Relaxed structures: Pm-3m CsPbBr3(110) on I-42d CuGaS2(101)

2 cells of CsPbBr3(110) on 3 of CuGaS2(101), with [1-1-1] along [1-3-1]; the film is strained by −0.3% and −4.3% in the plane and +3.4% along its normal. The learned potential PET-MAD placed the film on the substrate, for up to three pairs of terminations. DFT then relaxed up to 6 Å on each side of the interface, with the rest of the substrate held and the rest of the film rigid, and the same atoms of each slab alone.

The interface (30 Br, 10 Cs, 30 Cu, 30 Ga, 10 Pb and 60 S atoms), relaxed in r2SCAN+rVV10:
170
Lattice="7.9583 5.8653 0 -7.9583 5.8653 0 0 0 57.6" pbc="T T F"
S -1.647 1.563 6.973
S -4.299 7.428 6.973
S 1.006 7.428 6.973
Cu -0.073 0.267 7.527
Cu -2.726 6.132 7.527
Cu 2.58 6.132 7.527
Cu -0.305 2.854 8.179
Cu -2.958 8.719 8.179
Cu 2.348 8.719 8.179
S -6.537 4.95 8.479
S -1.231 4.95 8.479
S 4.074 4.95 8.479
Ga -5.22 6.821 8.93
Ga 0.085 6.821 8.93
Ga 5.391 6.821 8.93
S 1.361 2.685 9.635
S -1.292 8.55 9.635
S 4.013 8.55 9.635
Ga -2.66 4.486 10.225
Ga 2.645 4.486 10.225
Ga -0.008 10.351 10.225
S -3.987 6.245 10.809
S 1.318 6.245 10.809
S 6.624 6.245 10.809
Cu 0.001 2.138 11.386
Cu -2.652 8.004 11.386
Cu 2.654 8.004 11.386
S -1.324 3.899 11.986
S 3.982 3.899 11.986
S 1.329 9.764 11.986
Cu -5.306 5.665 12.577
Cu 0 5.665 12.577
Cu 5.306 5.665 12.577
S 1.326 1.565 13.166
S -1.326 7.43 13.166
S 3.979 7.43 13.166
Ga -2.653 3.332 13.76
Ga 2.653 3.332 13.76
Ga 0 9.197 13.76
S -3.982 5.098 14.352
S 1.324 5.098 14.352
S 6.629 5.098 14.352
Ga 0 0.999 14.943
Ga -2.653 6.865 14.943
Ga 2.653 6.865 14.943
S -1.326 2.767 15.537
S -3.979 8.632 15.537
S 1.326 8.632 15.537
Cu -5.306 4.532 16.126
Cu 0 4.532 16.126
Cu 5.306 4.532 16.126
S -6.629 6.298 16.718
S -1.324 6.298 16.718
S 3.982 6.298 16.718
Cu -2.653 2.199 17.309
Cu 2.653 2.199 17.309
Cu 0 8.065 17.309
S -3.979 3.964 17.898
S 1.326 3.964 17.898
S -1.326 9.83 17.898
Ga -2.653 5.732 18.492
Ga 2.653 5.732 18.492
Ga 0 11.597 18.492
S -1.329 1.633 19.084
S -3.982 7.498 19.084
S 1.324 7.498 19.084
Ga 0 3.399 19.675
Ga -2.653 9.264 19.675
Ga 2.653 9.264 19.675
S -6.632 5.166 20.269
S -1.326 5.166 20.269
S 3.979 5.166 20.269
Cu -5.306 6.931 20.858
Cu 0 6.932 20.858
Cu 5.306 6.931 20.858
S 1.329 2.832 21.45
S -1.324 8.698 21.45
S 3.982 8.698 21.45
Cu -2.653 4.599 22.041
Cu 2.653 4.599 22.041
Cu 0 10.464 22.041
S -3.979 6.364 22.63
S 1.326 6.364 22.63
S 6.632 6.364 22.63
Ga 0 2.266 23.224
Ga -2.653 8.131 23.224
Ga 2.653 8.131 23.224
S -1.329 4.032 23.815
S 3.977 4.032 23.815
S 1.324 9.898 23.815
Ga -5.291 5.782 24.398
Ga 0.008 5.795 24.403
Ga 5.316 5.8 24.432
S 1.332 1.671 24.998
S -1.32 7.555 25
S 3.968 7.56 25.012
Cu -2.666 3.462 25.563
Cu 2.645 3.454 25.614
Cu -0.033 9.356 25.578
S -3.986 5.216 26.175
S 1.341 5.25 26.173
S 6.625 5.249 26.241
Cu -2.548 6.88 26.813
Cu 2.667 6.998 26.823
Cu 0.119 1.103 26.887
S -1.197 2.94 27.226
S -3.867 8.704 27.265
S 1.28 8.756 27.344
Ga -5.306 4.617 27.95
Ga 5.245 4.724 28.029
Ga 0.027 4.757 28
Ga 2.253 2.426 28.44
S 3.943 6.463 28.628
S -6.642 6.307 28.727
S -1.356 6.398 28.695
Ga -2.667 2.382 28.824
Ga -0.16 8.28 29.043
S -3.836 4.14 29.573
S 1.5 4.117 29.61
S -1.544 9.883 29.837
Br -1.3 2.035 30.835
Br 1.125 7.934 31.067
Pb -3.697 8.67 31.894
Pb 3.994 8.552 32.131
Cs -0.052 5.064 32.728
Br 3.857 5.454 32.665
Cs 0.421 11.275 32.691
Br -3.742 5.524 32.825
Br -1.727 8.519 33.889
Br 2.206 2.475 34.204
Br -2.018 2.355 34.446
Br 2.302 8.456 34.632
Pb 0.073 2.498 36.429
Cs -3.906 5.431 36.429
Br 0.073 5.431 36.429
Cs 4.052 5.431 36.429
Pb 0.073 8.364 36.429
Br 0.073 11.296 36.429
Br -1.917 2.498 38.579
Br 2.063 2.498 38.579
Br -1.916 8.364 38.579
Br 2.063 8.364 38.579
Br -3.906 5.431 40.729
Cs 0.073 5.431 40.729
Br 4.052 5.431 40.729
Pb -3.906 8.364 40.729
Pb 4.052 8.364 40.729
Cs 0.073 11.296 40.729
Br -1.917 2.498 42.879
Br 2.063 2.498 42.879
Br -1.916 8.364 42.879
Br 2.063 8.364 42.879
Pb 0.073 2.498 45.029
Cs -3.906 5.431 45.029
Br 0.073 5.431 45.029
Cs 4.052 5.431 45.029
Pb 0.073 8.364 45.029
Br 0.073 11.296 45.029
Br -2.34 2.495 46.849
Br -2.34 8.36 46.849
Br 1.878 2.496 47.337
Br 1.878 8.362 47.337
Cs 0.068 5.432 48.76
Cs 0.068 11.297 48.76
Br -3.822 5.43 48.974
Br 4.136 5.43 48.974
Pb -3.584 8.365 49.404
Pb 4.374 8.365 49.404
Br -1.066 2.498 50.609
Br -1.066 8.363 50.609

The strained slab of Pm-3m CsPbBr3(110) alone (30 Br, 10 Cs and 10 Pb atoms), relaxed in r2SCAN+rVV10:
50
Lattice="7.9583 5.8653 0 -7.9583 5.8653 0 0 0 33.6" pbc="T T F"
Br -1.063 2.498 6.919
Br -1.065 8.364 6.919
Pb -3.583 8.362 8.123
Pb 4.375 8.362 8.122
Br -3.823 5.427 8.554
Br 4.135 5.427 8.554
Cs 0.066 5.433 8.77
Cs 0.066 11.298 8.77
Br 1.878 2.497 10.192
Br 1.878 8.362 10.192
Br -2.341 2.495 10.678
Br -2.341 8.36 10.678
Pb 0.071 2.498 12.5
Cs -3.908 5.431 12.5
Br 0.071 5.431 12.5
Cs 4.051 5.431 12.5
Pb 0.071 8.364 12.5
Br 0.072 11.296 12.5
Br -1.918 2.498 14.65
Br 2.061 2.498 14.65
Br -1.918 8.364 14.65
Br 2.061 8.364 14.65
Br -3.908 5.431 16.8
Cs 0.071 5.431 16.8
Br 4.051 5.431 16.8
Pb -3.908 8.364 16.8
Pb 4.051 8.364 16.8
Cs 0.072 11.296 16.8
Br -1.918 2.498 18.95
Br 2.061 2.498 18.95
Br -1.918 8.364 18.95
Br 2.061 8.364 18.95
Pb 0.071 2.498 21.1
Cs -3.908 5.431 21.1
Br 0.071 5.431 21.1
Cs 4.051 5.431 21.1
Pb 0.071 8.364 21.1
Br 0.072 11.296 21.1
Br -2.342 2.495 22.92
Br -2.342 8.36 22.92
Br 1.877 2.497 23.408
Br 1.877 8.362 23.408
Cs 0.066 5.432 24.831
Cs 0.066 11.298 24.831
Br -3.824 5.43 25.045
Br 4.135 5.43 25.045
Pb -3.586 8.365 25.475
Pb 4.373 8.365 25.475
Br -1.068 2.498 26.681
Br -1.068 8.363 26.681

The interface (30 Br, 10 Cs, 30 Cu, 30 Ga, 10 Pb and 60 S atoms), relaxed in r2SCAN+rVV10:
170
Lattice="7.9583 5.8653 0 -7.9583 5.8653 0 0 0 57.6" pbc="T T F"
S -6.631 5.031 6.866
S -1.326 5.031 6.866
S 3.98 5.031 6.866
S 1.266 2.735 7.853
S -1.387 8.601 7.853
S 3.919 8.601 7.853
Ga -5.686 6.636 7.991
Ga -0.381 6.636 7.991
Ga 4.925 6.636 7.991
Ga -2.661 4.394 8.545
Ga 2.645 4.394 8.545
Ga -0.008 10.259 8.545
S -3.904 6.236 9.274
S 1.401 6.236 9.274
S 6.707 6.236 9.274
Cu 0.099 2.175 9.734
Cu -2.554 8.04 9.734
Cu 2.752 8.04 9.734
S -1.339 3.873 10.376
S 3.967 3.873 10.376
S 1.314 9.738 10.376
Cu -5.339 5.646 10.957
Cu -0.033 5.646 10.957
Cu 5.272 5.646 10.957
S 1.327 1.569 11.569
S -1.326 7.435 11.569
S 3.98 7.435 11.569
Ga -2.653 3.332 12.158
Ga 2.653 3.332 12.158
Ga 0 9.197 12.158
S -3.982 5.098 12.749
S 1.324 5.098 12.749
S 6.629 5.098 12.749
Ga 0 0.999 13.341
Ga -2.653 6.865 13.341
Ga 2.653 6.865 13.341
S -1.326 2.767 13.934
S -3.979 8.632 13.934
S 1.326 8.632 13.934
Cu -5.306 4.532 14.524
Cu 0 4.532 14.524
Cu 5.306 4.532 14.524
S -6.629 6.298 15.115
S -1.324 6.298 15.115
S 3.982 6.298 15.115
Cu -2.653 2.199 15.707
Cu 2.653 2.199 15.707
Cu 0 8.065 15.707
S -3.979 3.964 16.296
S 1.326 3.964 16.296
S -1.326 9.83 16.296
Ga -2.653 5.732 16.89
Ga 2.653 5.732 16.89
Ga 0 11.597 16.89
S -1.329 1.633 17.481
S -3.982 7.498 17.481
S 1.324 7.498 17.481
Ga 0 3.399 18.073
Ga -2.653 9.264 18.073
Ga 2.653 9.264 18.073
S -6.632 5.166 18.666
S -1.326 5.166 18.666
S 3.979 5.166 18.666
Cu -5.306 6.931 19.256
Cu 0 6.932 19.256
Cu 5.306 6.931 19.256
S 1.329 2.832 19.847
S -1.324 8.698 19.847
S 3.982 8.698 19.847
Cu -2.653 4.599 20.439
Cu 2.653 4.599 20.439
Cu 0 10.464 20.439
S -3.979 6.364 21.028
S 1.326 6.364 21.028
S 6.632 6.364 21.028
Ga 0 2.266 21.622
Ga -2.653 8.131 21.622
Ga 2.653 8.131 21.622
S -1.329 4.032 22.213
S 3.977 4.032 22.213
S 1.324 9.898 22.213
Ga -5.306 5.798 22.805
Ga 0 5.798 22.805
Ga 5.306 5.799 22.805
S 1.326 1.701 23.398
S -1.326 7.566 23.398
S 3.979 7.566 23.398
Cu -2.653 3.466 23.988
Cu 2.653 3.466 23.988
Cu 0 9.331 23.988
S -3.98 5.238 24.585
S 1.342 5.247 24.558
S 6.649 5.234 24.57
Cu 0.011 1.135 25.182
Cu -2.646 6.996 25.177
Cu 2.682 6.996 25.198
S 1.343 8.762 25.741
S -1.35 2.882 25.76
S -3.971 8.765 25.753
Ga -0.021 4.64 26.281
Ga 5.325 4.657 26.339
Ga -5.319 4.669 26.354
S -1.283 6.453 26.923
S 4.057 6.458 26.941
S -6.651 6.432 26.975
Ga -2.558 2.343 27.641
Ga 2.707 2.291 27.569
Ga 0.126 8.166 27.595
S 1.355 4.091 27.999
S -3.932 4.168 28.137
S -1.204 10.036 28.099
Cu 2.368 6.071 28.272
Cu -2.94 6.22 28.358
Cu -0.098 0.294 28.744
Cu -2.646 8.855 29.125
Cu 2.367 9.264 29.301
Cu 0.084 3.123 29.537
S 1.141 7.47 29.454
S -4.27 7.568 29.531
S -1.59 1.772 29.578
Br 1.119 10.895 30.786
Br 1.276 4.202 31.423
Pb -1.548 10.335 32.066
Pb -1.476 4.186 32.16
Br -1.653 7.372 32.415
Cs 2.053 7.4 32.85
Cs -5.334 7.292 32.961
Br -1.237 1.46 33.072
Br -3.848 4.259 34.236
Br 4.18 4.547 34.215
Br -0.013 10.062 34.513
Br -0.213 4.64 34.801
Cs -1.754 1.531 36.525
Pb -5.733 4.464 36.525
Pb 2.226 4.464 36.525
Br -5.733 7.396 36.525
Cs -1.754 7.396 36.525
Br 2.225 7.396 36.525
Br -3.743 4.464 38.675
Br 0.236 4.464 38.675
Br 4.215 4.464 38.675
Br 0.236 10.329 38.675
Br -1.754 1.531 40.825
Pb -1.754 4.464 40.825
Cs -5.733 7.396 40.825
Br -1.754 7.396 40.825
Cs 2.225 7.396 40.825
Pb -1.754 10.329 40.825
Br -3.743 4.464 42.975
Br 0.236 4.464 42.975
Br 4.215 4.464 42.975
Br 0.236 10.329 42.975
Cs -1.754 1.531 45.125
Pb -5.733 4.464 45.125
Pb 2.226 4.464 45.125
Br -5.733 7.396 45.125
Cs -1.754 7.396 45.125
Br 2.225 7.396 45.125
Br -0.188 4.46 46.944
Br -0.188 10.325 46.944
Br -3.928 4.462 47.432
Br 4.031 4.462 47.432
Cs -5.738 7.397 48.856
Cs 2.22 7.397 48.856
Br -1.67 1.53 49.07
Br -1.67 7.396 49.07
Pb -1.431 4.465 49.5
Pb -1.432 10.33 49.5
Br 1.086 4.463 50.705
Br 1.086 10.328 50.705
